Relaxed structures from a DFT study of a regular O atom near the interface of amorphous Al2O3 on ZnO(11-20)

They can include metastable forms and reference structures, such as a clean host or a free molecule. Learned potentials proposed many of the starting structures, and made any amorphous part.

A reaction's end (Al50HO139Zn64, charge +1), relaxed in HSE06:
254
Lattice="11.2082 0 0 0 10.4233 0 0 0 24.4161" pbc="T T T"
Zn 7.549 2.708 0.254
O 3.951 7.167 0.491
O 9.677 1.756 0.553
Zn 3.851 5.167 0.593
O 7.569 10.038 0.59
Zn 9.564 10.214 0.569
O 1.881 4.627 0.722
O 7.581 4.61 0.698
O 3.801 2.097 0.835
Zn 1.884 2.639 0.785
O 9.491 7.283 0.798
Zn 1.998 7.913 0.751
Zn 7.646 7.922 0.809
O 2.012 9.819 0.778
Zn 3.751 0.086 0.935
Zn 9.34 5.254 0.898
O 6.734 2.08 2.191
Zn 10.357 2.524 2.245
Zn 4.84 7.806 2.249
Zn 6.737 0.127 2.308
O 10.42 4.526 2.344
O 4.744 4.654 2.267
Zn 6.66 5.2 2.25
O 6.697 7.203 2.343
O 4.882 9.798 2.327
O 10.389 9.777 2.319
Zn 1.044 10.397 2.331
O 1.048 1.967 2.362
Zn 4.895 2.687 2.394
Zn 1.049 5.233 2.442
O 1.131 7.187 2.408
Zn 10.482 7.818 2.409
O 3.911 1.965 3.936
O 9.488 1.958 3.914
Zn 7.626 2.616 3.858
O 7.597 4.591 3.917
Zn 3.882 5.223 3.943
O 3.919 7.202 3.895
O 7.622 9.786 3.9
Zn 2.03 2.567 3.969
O 2.028 4.551 3.985
Zn 9.474 5.163 3.979
O 9.5 7.148 3.979
Zn 2.051 7.829 4.011
Zn 7.63 7.798 3.966
O 2.032 9.802 3.967
Zn 3.91 10.4 3.955
Zn 9.491 10.4 3.951
O 6.718 1.948 5.509
Zn 10.435 2.553 5.539
Zn 6.698 5.178 5.549
Zn 4.844 7.78 5.548
Zn 6.718 10.387 5.547
O 1.101 1.941 5.589
Zn 4.85 2.576 5.557
O 10.437 4.534 5.58
O 4.822 4.56 5.551
Zn 1.096 5.164 5.614
O 1.11 7.147 5.611
O 6.71 7.159 5.591
Zn 10.442 7.766 5.593
O 4.848 9.758 5.552
O 10.431 9.75 5.57
Zn 1.09 10.383 5.587
Zn 7.659 2.534 7.135
O 3.919 1.927 7.168
O 9.528 1.905 7.177
Zn 2.047 2.546 7.204
O 2.037 4.527 7.229
O 7.643 4.516 7.153
Zn 9.517 5.131 7.217
Zn 3.903 5.155 7.188
O 3.917 7.135 7.177
O 9.518 7.115 7.214
Zn 2.044 7.756 7.233
Zn 7.65 7.752 7.213
O 2.034 9.737 7.197
O 7.649 9.73 7.162
Zn 9.517 10.345 7.218
Zn 3.905 10.367 7.16
O 1.143 1.911 8.849
O 6.748 1.884 8.774
Zn 4.888 2.535 8.764
Zn 10.47 2.498 8.791
O 4.841 4.518 8.816
O 10.456 4.479 8.835
Zn 6.715 5.131 8.762
Zn 4.86 7.743 8.792
Zn 10.465 7.721 8.819
O 4.856 9.719 8.757
O 10.445 9.7 8.85
Zn 1.095 10.35 8.814
Zn 6.733 10.322 8.802
Zn 1.115 5.112 8.867
O 1.13 7.098 8.871
O 6.731 7.11 8.864
O 7.658 4.461 10.341
Zn 3.885 10.353 10.334
O 9.578 1.807 10.425
O 3.978 1.917 10.389
Zn 7.718 2.477 10.361
Zn 3.914 5.112 10.44
O 9.551 7.043 10.435
O 3.951 7.09 10.425
O 2.029 9.697 10.405
O 7.679 9.655 10.395
Zn 2.108 2.521 10.453
O 2.038 4.514 10.514
Zn 9.536 5.049 10.48
Zn 2.085 7.73 10.458
Zn 7.688 7.691 10.476
Zn 9.556 10.234 10.539
O 4.901 9.699 11.885
O 6.796 1.81 12.041
Zn 10.604 2.353 11.99
Zn 4.895 2.466 12.043
Zn 6.802 5.059 12.008
O 1.287 1.781 12.127
O 10.518 4.327 12.086
O 4.891 4.486 12.124
Zn 10.444 7.592 12.087
Zn 4.871 7.709 12.053
Zn 1.178 10.214 12.136
Zn 6.795 10.184 12.099
Zn 1.151 5.09 12.223
O 1.212 7.152 12.242
O 10.495 9.578 12.219
O 6.723 7.035 12.275
O 8 4.122 13.167
O 2.649 9.411 13.232
O 9.221 6.492 13.252
O 8.048 9.217 13.25
O 9.3 1.534 13.418
O 3.723 1.592 13.363
Al 7.746 2.438 13.423
O 3.743 6.764 13.406
O 2.464 4.168 13.453
Al 4.154 10.306 13.451
Al 9.66 4.8 13.645
Al 4.016 5.018 13.62
Al 7.827 7.511 13.637
Al 2.285 7.751 13.581
Al 2.165 2.372 13.681
Al 9.586 9.916 13.906
O 0.23 5.525 14.33
O 0.614 2.825 14.409
O 5.568 10.003 14.364
O 11.095 0.237 14.609
Al 10.398 1.919 14.841
O 6.735 2.021 14.806
O 4.943 4.268 14.939
O 9.923 8.322 14.855
O 9.558 3.691 15.082
Al 11.139 7.044 15.131
O 1.348 8.103 15.09
Al 1.342 4.34 15.245
Al 6.812 0.265 15.317
O 7.493 7.208 15.417
O 8.575 0.019 15.509
O 2.749 5.586 15.717
Al 0.981 9.839 15.72
O 2.406 0.351 15.809
O 2.589 2.99 15.822
Al 6.102 3.203 15.972
Al 3.757 4.231 16.317
O 4.917 7.726 16.27
Al 8.982 7.76 16.263
O 6.898 4.784 16.471
Al 6.184 6.444 16.499
O 10.186 1.828 16.625
O 10.317 6.63 16.642
Al 10.128 3.592 16.741
O 0.463 4.414 16.847
Al 3.086 1.547 16.909
Al 3.44 6.814 16.963
O 6.309 10.368 16.956
Al 9.473 0.209 17.08
O 4.637 2.902 17.198
O 11.096 9.737 17.225
O 7.18 2.437 17.323
O 4.598 5.482 17.479
Al 5.006 9.185 17.55
O 8.705 8.783 17.627
O 1.781 6.893 17.751
O 3.983 0.177 17.887
Al 7.533 4.034 17.907
Al 0.249 5.953 17.978
O 9.229 4.317 18.09
O 6.889 6.919 18.166
Al 6.93 0.985 18.305
O 3.948 7.986 18.424
O 2.131 1.629 18.48
O 8.655 0.651 18.653
O 2.778 4.197 18.832
H 6.485 6.351 18.834
Al 4.552 4.278 18.884
Al 7.634 8.401 18.936
Al 11.164 9.051 18.874
Al 1.327 3.099 19.129
O 10.708 7.338 19.113
Al 2.856 0.186 19.224
O 6.363 4.184 19.201
Al 2.444 7.699 19.18
O 6.222 9.449 19.151
O 1.682 9.273 19.324
O 10.889 2.393 19.412
O 0.369 4.767 19.357
Al 9.987 3.957 19.729
O 6.26 1.546 19.99
Al 9.693 1.266 20.092
O 8.64 2.79 20.245
O 10.418 9.958 20.196
O 2.266 6.644 20.485
O 8.16 7.804 20.485
Al 6.988 3.153 20.559
Al 9.805 6.985 20.628
Al 5.689 10.375 20.573
O 4.303 4.639 20.682
Al 2.464 4.818 20.664
O 3.904 10.35 20.698
O 9.456 5.254 20.849
O 1.826 3.088 20.871
O 11.061 7.609 21.746
O 6.904 4.423 21.795
O 6.653 9.674 21.864
O 1.38 0.21 22.036
O 10.116 1.186 21.96
Al 10.891 9.964 21.961
Al 5.299 5.084 22.063
O 5.455 6.853 22.102
Al 1.63 7.09 22.133
Al 7.106 7.799 22.125
Al 1.671 2.011 22.199
O 1.912 5.28 22.352
Al 3.119 10.132 22.378
Al 8.675 4.963 22.477
O 2.935 8.295 22.522
O 3.304 1.593 22.737
O 8.5 6.806 22.736
O 8.788 3.315 23.058
Al 10.121 2.293 23.347
Al 4.58 7.929 23.392
O 10.194 9.223 23.419
O 0.673 2.814 23.463
O 4.639 4.176 23.459
O 10.325 5.323 23.54
Al 10.259 7.362 23.523
O 6.136 1.574 23.621
O 4.526 9.814 23.571
Al 6.367 10.161 23.63
Al 4.574 2.405 23.668
Al 0.872 5.062 23.727
O 6.391 8.233 23.796
O 0.897 6.974 23.885

A reaction's end (Al50HO139Zn64, charge +1), relaxed in HSE06:
254
Lattice="11.2082 0 0 0 10.4233 0 0 0 24.4161" pbc="T T T"
Zn 7.55 2.667 0.252
O 3.944 7.137 0.505
O 9.618 1.71 0.582
Zn 3.833 5.133 0.62
O 7.551 10.015 0.591
Zn 9.541 10.172 0.576
O 1.855 4.618 0.75
O 7.559 4.577 0.698
O 3.775 2.063 0.842
Zn 1.853 2.602 0.784
O 9.468 7.267 0.829
Zn 2.004 7.908 0.771
Zn 7.627 7.908 0.82
O 2.001 9.804 0.797
Zn 3.748 0.054 0.916
Zn 9.307 5.234 0.92
O 6.71 2.068 2.198
Zn 10.335 2.507 2.238
Zn 6.639 5.179 2.245
Zn 6.718 0.117 2.292
O 4.727 4.635 2.292
Zn 4.828 7.793 2.256
O 4.867 9.782 2.332
O 10.385 9.76 2.323
Zn 1.033 10.397 2.337
O 1.027 1.962 2.387
Zn 4.872 2.667 2.39
O 10.402 4.51 2.358
O 1.125 7.167 2.417
O 6.679 7.18 2.351
Zn 10.48 7.807 2.416
Zn 1.028 5.213 2.473
Zn 7.609 2.616 3.849
O 3.899 1.962 3.95
O 9.468 1.956 3.916
O 7.583 4.589 3.92
O 3.909 7.2 3.909
O 7.611 9.782 3.888
Zn 9.476 10.401 3.935
Zn 2.023 2.567 3.97
O 2.022 4.549 4.005
Zn 3.873 5.223 3.957
Zn 9.456 5.162 3.98
O 9.489 7.145 3.986
Zn 2.045 7.83 4.01
Zn 7.62 7.797 3.955
O 2.027 9.799 3.97
Zn 3.901 10.399 3.95
O 6.705 1.961 5.508
Zn 10.427 2.566 5.518
Zn 6.687 5.192 5.542
Zn 4.837 7.796 5.549
Zn 6.707 10.403 5.521
O 1.088 1.951 5.592
Zn 4.84 2.59 5.558
O 10.431 4.545 5.579
O 4.814 4.572 5.569
Zn 1.086 5.179 5.618
O 1.104 7.16 5.617
O 6.7 7.17 5.586
Zn 10.439 7.781 5.579
O 4.841 9.772 5.558
O 10.429 9.761 5.551
Zn 1.086 10.396 5.577
Zn 7.651 2.565 7.118
O 7.65 9.757 7.135
O 9.517 1.931 7.162
O 3.913 1.954 7.181
Zn 2.044 2.574 7.184
O 7.637 4.544 7.152
O 2.036 4.552 7.228
Zn 3.901 5.183 7.199
Zn 9.508 5.158 7.201
O 9.514 7.138 7.205
O 3.917 7.163 7.189
Zn 2.047 7.783 7.223
Zn 7.649 7.782 7.188
O 2.039 9.76 7.184
Zn 3.904 10.395 7.162
Zn 9.515 10.375 7.178
Zn 6.723 10.375 8.747
O 1.134 1.942 8.83
O 6.737 1.933 8.764
Zn 10.468 2.542 8.753
Zn 4.879 2.582 8.769
O 10.46 4.52 8.821
O 4.836 4.561 8.832
Zn 6.705 5.173 8.751
O 6.733 7.15 8.839
Zn 4.865 7.786 8.793
Zn 10.477 7.755 8.784
O 10.463 9.732 8.802
O 4.856 9.762 8.769
Zn 1.115 10.381 8.797
Zn 1.12 5.156 8.856
O 1.139 7.14 8.877
Zn 7.683 2.551 10.348
O 7.649 4.528 10.341
O 7.672 9.714 10.336
O 9.541 1.867 10.384
O 3.995 1.972 10.415
Zn 2.132 2.587 10.385
O 9.547 7.086 10.414
Zn 2.139 7.764 10.44
Zn 7.682 7.751 10.431
O 2.079 9.729 10.373
Zn 9.539 10.303 10.435
Zn 3.931 10.405 10.371
O 2.054 4.568 10.49
Zn 9.529 5.087 10.45
Zn 3.938 5.166 10.476
O 4.001 7.147 10.453
Zn 10.586 2.405 11.913
O 1.251 1.83 12.034
O 10.528 4.368 12.049
Zn 6.801 5.117 12.026
Zn 10.525 7.68 11.958
O 4.912 9.758 11.958
Zn 6.786 10.294 12.02
O 6.788 1.9 12.053
Zn 4.873 2.564 12.095
Zn 4.913 7.759 12.102
O 10.549 9.671 12.082
Zn 1.246 10.261 12.082
O 4.905 4.58 12.158
Zn 1.171 5.121 12.217
O 1.225 7.18 12.218
O 6.823 7.113 12.251
O 8.047 4.176 13.142
O 8.081 9.393 13.141
O 2.631 9.438 13.242
O 9.388 6.585 13.346
O 3.672 1.626 13.351
O 9.322 1.566 13.419
Al 7.771 2.489 13.43
O 2.496 4.182 13.368
O 3.754 6.832 13.422
Al 2.118 2.439 13.52
Al 4.122 10.35 13.534
Al 9.709 4.81 13.629
Al 7.949 7.674 13.552
Al 2.265 7.774 13.597
Al 3.986 5.077 13.703
Al 9.671 10.073 13.69
O 0.24 5.506 14.325
O 0.662 2.894 14.395
O 5.492 10.039 14.508
O 11.118 0.336 14.554
O 9.921 8.548 14.643
O 6.869 2.005 14.849
Al 10.456 2 14.838
Al 10.897 7.088 14.828
O 4.914 4.161 14.883
O 1.203 8.086 15.013
O 9.561 3.712 15.069
O 7.513 7.53 15.283
Al 6.757 0.292 15.426
Al 1.315 4.384 15.358
O 2.841 5.561 15.638
Al 0.96 9.842 15.653
O 8.518 10.27 15.68
O 2.389 0.355 15.774
Al 6.16 3.229 15.951
O 2.391 3.086 16.133
Al 8.871 8.405 16.089
O 6.886 4.901 16.235
Al 3.794 4.107 16.319
Al 6.441 6.608 16.386
O 9.99 6.886 16.375
O 5.026 7.678 16.359
O 10.157 1.869 16.6
H 9.537 6.129 16.747
Al 9.947 3.612 16.793
Al 3.115 1.501 16.912
O 4.675 2.603 16.892
O 0.237 4.598 16.852
Al 3.539 6.709 16.996
O 6.321 0.089 17.108
Al 9.491 0.307 17.177
O 11.051 9.733 17.16
O 7.264 2.785 17.366
O 4.499 5.283 17.544
O 1.831 6.774 17.738
Al 5.045 9.127 17.655
O 8.754 8.819 17.791
O 3.924 0.034 17.87
Al 7.369 4.606 17.94
O 7.189 6.573 18.022
O 9.163 4.466 18.147
Al 0.427 5.822 18.173
Al 6.991 1.296 18.25
O 3.937 7.868 18.437
O 2.149 1.54 18.533
O 8.655 0.804 18.65
Al 11.072 8.976 18.802
Al 7.6 8.07 18.89
O 2.764 4.093 19
O 10.718 7.206 19.048
Al 4.485 4.461 19.117
Al 2.833 0.071 19.217
Al 1.347 2.953 19.244
Al 2.425 7.637 19.169
O 6.164 9.092 19.157
O 6.247 4.155 19.274
O 1.614 9.185 19.266
O 10.854 2.354 19.372
O 0.412 4.654 19.488
Al 9.949 3.917 19.751
O 6.277 1.471 19.945
Al 9.68 1.237 20.123
O 10.383 9.905 20.151
O 8.645 2.77 20.33
Al 6.974 3.118 20.55
O 2.163 6.591 20.475
O 8.178 7.698 20.499
Al 5.737 10.234 20.458
Al 9.813 6.929 20.617
O 3.93 10.243 20.661
Al 2.349 4.749 20.757
O 4.2 4.701 20.856
O 9.487 5.214 20.898
O 1.754 2.994 20.99
O 11.044 7.641 21.719
O 6.899 4.355 21.835
O 6.66 9.621 21.834
Al 10.88 9.852 21.923
O 1.392 0.078 22.011
O 10.14 1.111 21.959
O 5.479 6.805 22.147
Al 1.608 7.09 22.129
Al 7.117 7.754 22.115
Al 5.314 5.048 22.153
Al 1.646 1.863 22.266
Al 3.158 10.056 22.338
O 1.836 5.28 22.403
Al 8.674 4.916 22.503
O 2.961 8.225 22.512
O 3.313 1.5 22.738
O 8.492 6.759 22.777
O 8.831 3.279 23.094
Al 10.122 2.202 23.371
Al 4.597 7.883 23.403
O 10.143 9.191 23.414
O 4.64 4.124 23.524
Al 10.201 7.35 23.544
O 6.131 1.533 23.628
O 0.673 2.602 23.552
O 10.32 5.317 23.591
O 4.53 9.759 23.572
Al 6.368 10.123 23.601
Al 4.561 2.348 23.677
Al 0.853 5.166 23.811
O 6.405 8.211 23.794
O 0.863 7.026 23.893
